Relaxed point defects in SrHfO3 (Pnma)

Each is one defect in a periodic cell, named by the atoms that it adds and removes. Nearby atoms may have rearranged, and its site needn't be the most stable one. Unless it was free, the lattice is the bulk crystal's, which may come from another functional.

One interstitial Be atom (BeHf16O48Sr16), relaxed in r2SCAN with the lattice free:
81
Lattice="0.0274 0 11.574 5.8088 -8.1858 -5.7733 0 16.3715 0" pbc="T T T"
O 4.555 -4.352 -4.164
O 4.556 0.257 -4.157
O 4.556 3.85 -4.157
O 4.555 8.458 -4.164
Hf 2.958 -4.07 -2.891
Sr 5.629 -1.991 -2.893
Sr 5.629 6.098 -2.893
Hf 2.958 8.177 -2.891
O 2.784 2.053 -2.686
O 2.975 10.239 -2.5
O 4.199 -3.789 -1.255
O 4.199 7.895 -1.255
O 4.156 -0.19 -1.238
O 4.156 4.297 -1.238
O 5.812 -6.132 -0.373
Sr 2.76 2.053 -0.264
Sr 2.76 -2.045 -0.08
Sr 2.76 6.151 -0.08
Hf 5.803 -4.057 0.029
Hf 5.803 8.163 0.029
Sr 3.111 10.239 0.063
O 0.104 6.148 0.335
O 0.104 14.331 0.335
O 5.791 -1.985 0.457
O 5.791 6.092 0.457
O 1.645 0.263 1.267
O 1.645 3.844 1.267
O 1.63 8.473 1.268
O 1.63 12.005 1.268
O 4.55 -4.424 1.637
O 4.55 8.531 1.637
O 4.486 0.693 1.668
O 4.486 3.414 1.668
Be 3.976 2.053 2.132
O 3.092 -2.05 2.425
O 3.092 6.157 2.425
Sr 0.1 2.053 2.849
Sr 0.156 10.239 2.787
Hf 2.837 -0.132 2.926
Hf 2.837 4.239 2.926
Hf 2.916 8.21 2.89
Hf 2.916 12.268 2.89
Sr 5.725 -2.076 2.987
Sr 5.725 6.183 2.987
O 2.881 2.053 3.214
O 2.803 10.239 3.285
O 1.267 -0.354 4.147
O 1.267 4.46 4.147
O 1.29 7.841 4.179
O 1.29 12.638 4.18
O 4.195 -3.811 4.517
O 4.181 -0.322 4.499
O 4.181 4.429 4.499
O 4.195 7.917 4.517
O 0.092 10.239 5.289
O 5.82 -6.133 5.419
O 5.712 2.053 5.423
Hf 5.83 -4.075 5.792
Sr 2.751 -2.079 5.798
Hf 5.83 0.004 5.778
Sr 3.055 2.053 5.84
Hf 5.83 4.103 5.778
Sr 2.751 6.185 5.798
Hf 0.019 8.246 5.758
Hf 5.83 8.181 5.792
Sr 3.06 10.239 5.805
Hf 0.019 12.232 5.758
O 1.673 0.198 7.003
O 1.673 3.908 7.003
O 1.648 8.478 7.072
O 1.648 12 7.072
O 3.027 -2.042 8.326
O 3.027 6.149 8.326
Hf 2.936 -0.004 8.64
Sr 0.16 2.053 8.636
Hf 2.936 4.11 8.64
Sr 0.575 10.239 8.797
O 1.313 -0.224 9.933
O 1.313 4.33 9.933
O 1.317 7.961 9.932
O 1.317 12.517 9.932
